Relaxed structures from a DFT study of Hf3P2 (Pnma)

They can include metastable forms and reference structures, such as a clean host or a free molecule. Learned potentials proposed many of the starting structures, and made any amorphous part.

A crystal (Hf3P2), relaxed in rev-vdW-DF2:
{"group": "Pnma", "cell": {"a": 10.158, "b": 3.576, "c": 9.835}, "sites": [["Hf", "4c", 0.046, 0.75, 0.3737], ["Hf", "4c", 0.1243, 0.25, 0.9348], ["Hf", "4c", 0.2159, 0.75, 0.7035], ["P", "4c", 0.0276, 0.25, 0.179], ["P", "4c", 0.1933, 0.25, 0.5002]]}
